Relaxed structures: Im-3m Na(110) on P63/mmc Ti2AlN(10-10)

10 cells of Na(110) on 3 of Ti2AlN(10-10), with [3-3-1] along [1-210]; the film is strained by +0.4% and −2.2% in the plane and +0.8% along its normal. The learned potential PET-MAD placed the film on the substrate, for up to three pairs of terminations. DFT then relaxed up to 6 Å on each side of the interface, with the rest of the substrate held and the rest of the film rigid, and the same atoms of each slab alone.

The interface (Al30N30Na40Ti60), relaxed in r2SCAN+rVV10:
160
Lattice="-8.9254 0 0 -2.9751 -13.6051 0 0 0 38.4" pbc="T T F"
Al -8.924 -3.404 7.346
Al -5.948 -3.404 7.346
Al -2.973 -3.404 7.346
Ti -7.435 -5.662 8.077
Ti -4.46 -5.662 8.077
Ti -1.485 -5.662 8.077
Ti -7.433 -1.148 8.08
Ti -4.458 -1.148 8.08
Ti -1.483 -1.148 8.08
N -8.924 -13.559 8.704
N -5.949 -13.559 8.704
N -2.974 -13.559 8.704
N -8.923 -6.854 8.705
N -5.948 -6.854 8.705
N -2.973 -6.854 8.705
Ti -10.412 -12.463 9.618
Ti -7.437 -12.463 9.618
Ti -4.462 -12.463 9.618
Ti -10.41 -7.946 9.619
Ti -7.434 -7.946 9.619
Ti -4.459 -7.946 9.619
Al -7.437 -3.401 9.726
Al -4.462 -3.401 9.726
Al -1.487 -3.401 9.726
Al -8.922 -10.203 10.504
Al -5.947 -10.203 10.504
Al -2.972 -10.203 10.504
Ti -8.925 -5.646 10.505
Ti -5.95 -5.646 10.505
Ti -2.975 -5.646 10.505
Ti -8.925 -1.158 10.506
Ti -5.95 -1.158 10.506
Ti -2.975 -1.158 10.506
N -10.412 -13.589 11.347
N -7.437 -13.589 11.347
N -4.462 -13.589 11.347
N -10.412 -6.82 11.347
N -7.437 -6.82 11.347
N -4.462 -6.82 11.347
Ti -8.925 -12.442 12.213
Ti -5.95 -12.442 12.213
Ti -2.974 -12.442 12.213
Ti -8.924 -7.965 12.212
Ti -5.949 -7.965 12.212
Ti -2.974 -7.965 12.212
Al -8.925 -3.401 12.212
Al -5.95 -3.401 12.212
Al -2.975 -3.401 12.212
Al -10.413 -10.204 13.055
Al -7.438 -10.204 13.055
Al -4.463 -10.204 13.055
Ti -7.438 -5.633 13.055
Ti -4.463 -5.633 13.055
Ti -1.488 -5.633 13.055
Ti -7.438 -1.17 13.055
Ti -4.463 -1.17 13.055
Ti -1.488 -1.17 13.055
N -8.925 -6.803 13.914
N -5.95 -6.803 13.914
N -2.975 -6.803 13.914
N -5.95 0 13.914
N -2.975 0 13.914
N 0 0 13.914
Ti -10.413 -12.444 14.785
Ti -7.438 -12.443 14.783
Ti -4.462 -12.442 14.782
Ti -10.413 -7.965 14.783
Ti -7.437 -7.965 14.783
Ti -4.462 -7.963 14.786
Al -7.438 -3.404 14.764
Al -4.462 -3.401 14.765
Al -1.487 -3.402 14.763
Al -8.927 -10.207 15.598
Al -5.948 -10.202 15.599
Al -2.975 -10.204 15.601
Ti -8.925 -5.63 15.614
Ti -5.946 -5.627 15.618
Ti -2.973 -5.628 15.62
Ti -8.926 -1.176 15.615
Ti -5.954 -1.177 15.614
Ti -2.975 -1.175 15.611
N -7.435 -6.781 16.482
N -4.457 -6.775 16.492
N -1.486 -6.779 16.489
N -7.442 -0.027 16.488
N -4.466 -0.024 16.479
N -1.488 -0.026 16.484
Ti -8.93 -12.45 17.341
Ti -5.952 -12.446 17.328
Ti -2.979 -12.442 17.334
Ti -8.923 -7.969 17.326
Ti -5.944 -7.959 17.342
Ti -2.97 -7.968 17.339
Al -8.925 -3.406 17.308
Al -5.951 -3.404 17.319
Al -2.974 -3.4 17.315
Al -7.435 -10.207 18.044
Al -10.407 -10.209 18.057
Al -4.47 -10.206 18.055
Ti -7.433 -5.663 18.182
Ti -4.452 -5.655 18.209
Ti -1.485 -5.66 18.207
Ti -7.446 -1.148 18.199
Ti -4.472 -1.145 18.174
Ti -1.486 -1.148 18.194
N -8.921 -6.725 19.114
N -2.958 -6.726 19.145
N -8.938 -0.08 19.129
N -2.979 -0.102 19.116
N -5.944 -6.69 19.16
N -5.958 -0.115 19.155
Ti -10.426 -12.501 19.798
Ti -7.438 -12.512 19.778
Ti -4.485 -12.495 19.794
Ti -10.389 -7.937 19.792
Ti -7.434 -7.909 19.777
Ti -4.452 -7.913 19.795
Al -8.886 -10.219 20.386
Al -5.978 -10.202 20.387
Al -2.984 -10.211 20.377
Na -8.72 -3.637 20.63
Na -3.162 -2.856 20.727
Na -5.914 -5.482 21.614
Na -6.042 -1.247 21.681
Na -2.419 -6.087 22.193
Na -0.572 -0.46 22.429
Na -6.735 -12.032 22.811
Na -4.482 -9.015 22.842
Na -8.229 -8.321 22.808
Na -10.393 -11.28 22.866
Na -6.079 -3.413 24.809
Na -8.604 -5.857 25.145
Na -3.525 -0.973 25.113
Na -2.953 -4.714 25.306
Na -9.26 -2.231 25.316
Na -9.73 -13.233 25.399
Na -4.168 -11.678 25.415
Na -1.956 -8.697 25.403
Na -5.424 -7.276 25.419
Na -7.563 -10.241 25.61
Na -7.12 -12.274 28.228
Na -10.392 -10.914 28.228
Na -4.74 -9.553 28.228
Na -8.012 -8.193 28.228
Na -2.36 -6.832 28.228
Na -5.632 -5.472 28.228
Na -8.905 -4.111 28.228
Na -3.252 -2.751 28.228
Na -6.525 -1.39 28.228
Na -0.872 -0.03 28.228
Na -9.946 -12.95 31.208
Na -4.293 -11.59 31.208
Na -7.566 -10.229 31.208
Na -10.838 -8.869 31.208
Na -5.186 -7.508 31.208
Na -8.458 -6.148 31.208
Na -2.806 -4.787 31.208
Na -6.078 -3.427 31.208
Na -9.351 -2.066 31.208
Na -3.698 -0.706 31.208

The strained slab of Im-3m Na(110) alone (Na40), relaxed in r2SCAN+rVV10:
40
Lattice="-8.9254 0 0 -2.9751 -13.6051 0 0 0 22.4" pbc="T T F"
Na -8.004 -8.195 6.746
Na -7.115 -12.284 6.771
Na -10.387 -10.905 6.79
Na -4.728 -9.571 6.78
Na -2.362 -6.846 6.764
Na -5.634 -5.461 6.798
Na -8.917 -4.119 6.784
Na -3.254 -2.725 6.77
Na -6.53 -1.403 6.788
Na -0.861 -0.024 6.796
Na -2.804 -4.78 9.749
Na -9.951 -12.952 9.754
Na -4.319 -11.58 9.778
Na -7.58 -10.22 9.752
Na -10.846 -8.882 9.771
Na -5.176 -7.51 9.774
Na -8.462 -6.168 9.758
Na -6.084 -3.44 9.782
Na -9.351 -2.059 9.774
Na -3.713 -0.71 9.767
Na -7.121 -12.281 12.7
Na -10.394 -10.921 12.7
Na -4.741 -9.56 12.7
Na -8.014 -8.2 12.7
Na -2.361 -6.839 12.7
Na -5.634 -5.479 12.7
Na -8.906 -4.118 12.7
Na -3.254 -2.758 12.7
Na -6.526 -1.397 12.7
Na -0.874 -0.037 12.7
Na -9.947 -12.957 15.68
Na -4.295 -11.597 15.68
Na -7.567 -10.236 15.68
Na -10.84 -8.876 15.68
Na -5.187 -7.515 15.68
Na -8.46 -6.155 15.68
Na -2.807 -4.794 15.68
Na -6.08 -3.434 15.68
Na -9.352 -2.073 15.68
Na -3.7 -0.713 15.68
